Relaxed surfaces of W7Ti2N36Si18Cs (P-6m2)

Miller indices refer to the conventional cell with roughly a = 8.7 Å, c = 13.0 Å. A slab's termination, or an adsorbate's site, needn't be the most stable one. Unless it was free, the lattice is the bulk crystal's, which may come from another functional.

A (0001) slab with O added as an adsorbate (2 Cs, 72 N, 1 O, 36 Si, 4 Ti and 14 W atoms), relaxed in RPBE with the first 73 atoms held:
129
Lattice="8.8029 0 0 0 15.2471 0 0 0 29.8488" pbc="T T F"
Cs 0 0.012 7.326
N 1.458 0.841 10.14
N 7.345 0.841 10.14
N 2.933 3.383 10.147
N 5.87 3.383 10.147
N 4.401 5.926 10.136
N 0 8.472 10.149
N 2.933 8.473 10.139
N 5.87 8.473 10.139
N 0 13.565 10.143
N 4.401 0.846 10.152
N 0 3.379 10.16
N 1.465 5.924 10.154
N 7.338 5.924 10.154
N 1.466 11.017 10.153
N 4.401 11.02 10.162
N 7.337 11.017 10.153
N 2.931 13.558 10.167
N 5.872 13.558 10.167
Si 0 1.703 10.711
Si 2.942 1.701 10.703
Si 5.861 1.701 10.703
Si 1.471 4.236 10.697
Si 4.401 4.233 10.684
Si 7.332 4.236 10.697
Si 0 6.778 10.688
Si 2.934 6.776 10.652
Si 5.869 6.776 10.652
Si 1.464 9.317 10.685
Si 4.401 9.317 10.657
Si 7.339 9.317 10.685
Si 0 11.847 10.703
Si 2.933 11.855 10.707
Si 5.87 11.855 10.707
Si 1.475 14.395 10.715
Si 4.401 14.404 10.716
Si 7.328 14.395 10.715
N 0 1.687 12.442
N 2.915 1.679 12.439
N 5.888 1.679 12.439
N 1.488 4.216 12.437
N 4.401 4.247 12.428
N 7.315 4.216 12.437
N 0 6.802 12.431
N 2.932 6.775 12.407
N 5.871 6.775 12.407
N 1.481 9.313 12.43
N 4.401 9.322 12.411
N 7.322 9.313 12.43
N 0 11.885 12.441
N 2.91 11.851 12.445
N 5.893 11.851 12.445
N 1.464 14.402 12.446
N 7.339 14.402 12.446
N 4.401 14.426 12.452
W 0 0 13.698
W 2.932 0.01 13.689
W 5.871 0.01 13.689
W 1.475 2.534 13.682
Ti 4.401 2.541 13.676
W 7.328 2.534 13.682
Ti 0 5.082 13.667
W 2.944 5.079 13.661
W 5.859 5.079 13.661
W 1.469 7.634 13.66
W 4.401 7.623 13.651
W 7.334 7.634 13.66
Ti 0 10.165 13.673
W 2.926 10.158 13.667
W 5.876 10.158 13.667
W 1.457 12.702 13.687
Ti 4.401 12.706 13.682
W 7.346 12.702 13.687
N 0 1.698 14.938
N 2.92 1.688 14.918
N 5.883 1.689 14.917
N 1.492 4.225 14.9
N 7.311 4.224 14.9
N 4.402 4.257 14.901
N 0 6.797 14.883
N 2.937 6.772 14.9
N 5.867 6.78 14.91
N 4.403 9.318 14.896
N 7.317 9.308 14.902
N 2.913 11.844 14.906
N 5.885 11.841 14.916
N 0.006 11.867 14.917
N 1.469 14.397 14.944
N 4.402 14.428 14.92
N 7.334 14.402 14.943
N 1.495 9.296 14.954
Si 1.471 4.233 16.644
Si 4.405 4.227 16.647
Si 7.333 4.232 16.643
Si 2.946 6.75 16.642
Si 8.797 6.762 16.621
Si 4.412 9.3 16.618
Si 7.343 9.308 16.638
Si 3.011 11.924 16.605
Si 5.876 11.866 16.648
Si 8.727 11.917 16.629
Si 0.001 1.703 16.692
Si 2.938 1.703 16.663
Si 5.867 1.708 16.662
Si 5.872 6.767 16.66
Si 1.468 14.416 16.693
Si 4.414 14.429 16.658
Si 7.326 14.425 16.695
Si 1.465 9.282 16.766
N 1.474 11.089 17.111
N 1.469 0.855 17.211
N 4.406 0.862 17.202
N 7.332 0.863 17.211
N 0.001 3.398 17.182
N 2.937 3.394 17.188
N 5.869 3.394 17.189
N 1.469 5.93 17.166
N 4.408 5.922 17.189
N 7.335 5.923 17.171
N 2.985 8.43 17.188
N 8.77 8.431 17.175
N 5.865 8.472 17.195
N 4.402 11 17.198
N 7.333 11.008 17.202
N 2.951 13.574 17.203
N 5.867 13.555 17.2
N 8.792 13.576 17.217
O 1.486 10.306 18.387
Cs 3.647 9.549 20.15

A (0001) slab (2 Cs, 72 N, 36 Si, 4 Ti and 14 W atoms), relaxed in RPBE with the first 73 atoms held:
128
Lattice="8.8029 0 0 0 15.2471 0 0 0 29.8488" pbc="T T F"
Cs 0 0.012 7.326
N 1.458 0.841 10.14
N 7.345 0.841 10.14
N 2.933 3.383 10.147
N 5.87 3.383 10.147
N 4.401 5.926 10.136
N 0 8.472 10.149
N 2.933 8.473 10.139
N 5.87 8.473 10.139
N 0 13.565 10.143
N 4.401 0.846 10.152
N 0 3.379 10.16
N 1.465 5.924 10.154
N 7.338 5.924 10.154
N 1.466 11.017 10.153
N 4.401 11.02 10.162
N 7.337 11.017 10.153
N 2.931 13.558 10.167
N 5.872 13.558 10.167
Si 0 1.703 10.711
Si 2.942 1.701 10.703
Si 5.861 1.701 10.703
Si 1.471 4.236 10.697
Si 4.401 4.233 10.684
Si 7.332 4.236 10.697
Si 0 6.778 10.688
Si 2.934 6.776 10.652
Si 5.869 6.776 10.652
Si 1.464 9.317 10.685
Si 4.401 9.317 10.657
Si 7.339 9.317 10.685
Si 0 11.847 10.703
Si 2.933 11.855 10.707
Si 5.87 11.855 10.707
Si 1.475 14.395 10.715
Si 4.401 14.404 10.716
Si 7.328 14.395 10.715
N 0 1.687 12.442
N 2.915 1.679 12.439
N 5.888 1.679 12.439
N 1.488 4.216 12.437
N 4.401 4.247 12.428
N 7.315 4.216 12.437
N 0 6.802 12.431
N 2.932 6.775 12.407
N 5.871 6.775 12.407
N 1.481 9.313 12.43
N 4.401 9.322 12.411
N 7.322 9.313 12.43
N 0 11.885 12.441
N 2.91 11.851 12.445
N 5.893 11.851 12.445
N 1.464 14.402 12.446
N 7.339 14.402 12.446
N 4.401 14.426 12.452
W 0 0 13.698
W 2.932 0.01 13.689
W 5.871 0.01 13.689
W 1.475 2.534 13.682
Ti 4.401 2.541 13.676
W 7.328 2.534 13.682
Ti 0 5.082 13.667
W 2.944 5.079 13.661
W 5.859 5.079 13.661
W 1.469 7.634 13.66
W 4.401 7.623 13.651
W 7.334 7.634 13.66
Ti 0 10.165 13.673
W 2.926 10.158 13.667
W 5.876 10.158 13.667
W 1.457 12.702 13.687
Ti 4.401 12.706 13.682
W 7.346 12.702 13.687
N 0 1.699 14.938
N 2.92 1.689 14.918
N 5.882 1.689 14.918
N 1.491 4.228 14.903
N 7.312 4.228 14.903
N 4.401 4.262 14.907
N 0 6.803 14.897
N 2.938 6.779 14.903
N 5.865 6.779 14.903
N 1.486 9.303 14.91
N 4.401 9.311 14.907
N 7.316 9.303 14.91
N 2.913 11.84 14.912
N 5.889 11.84 14.911
N 0 11.872 14.92
N 1.469 14.398 14.942
N 4.401 14.427 14.918
N 7.334 14.399 14.942
Si 1.468 4.232 16.642
Si 4.401 4.224 16.645
Si 7.334 4.231 16.642
Si 0 6.781 16.633
Si 2.926 6.772 16.633
Si 5.876 6.772 16.634
Si 1.458 9.325 16.646
Si 4.401 9.327 16.637
Si 7.343 9.325 16.646
Si -0.001 1.695 16.692
Si 2.937 1.694 16.664
Si 5.865 1.694 16.664
Si 2.93 11.86 16.651
Si 5.872 11.861 16.651
Si 8.802 11.858 16.664
Si 1.467 14.4 16.696
Si 4.401 14.403 16.661
Si 7.335 14.4 16.696
N 1.468 0.849 17.21
N 4.401 0.849 17.2
N 7.334 0.85 17.21
N 0 3.397 17.187
N 2.935 3.394 17.195
N 5.867 3.394 17.195
N 1.469 5.935 17.181
N 4.401 5.942 17.206
N 7.333 5.935 17.182
N 2.942 8.465 17.208
N 5.859 8.465 17.208
N 8.802 8.47 17.197
N 1.467 11.007 17.201
N 4.401 11.003 17.19
N 7.334 11.007 17.201
N 2.936 13.548 17.194
N 5.865 13.548 17.195
N -0.001 13.55 17.213
Cs 4.407 7.649 20.023
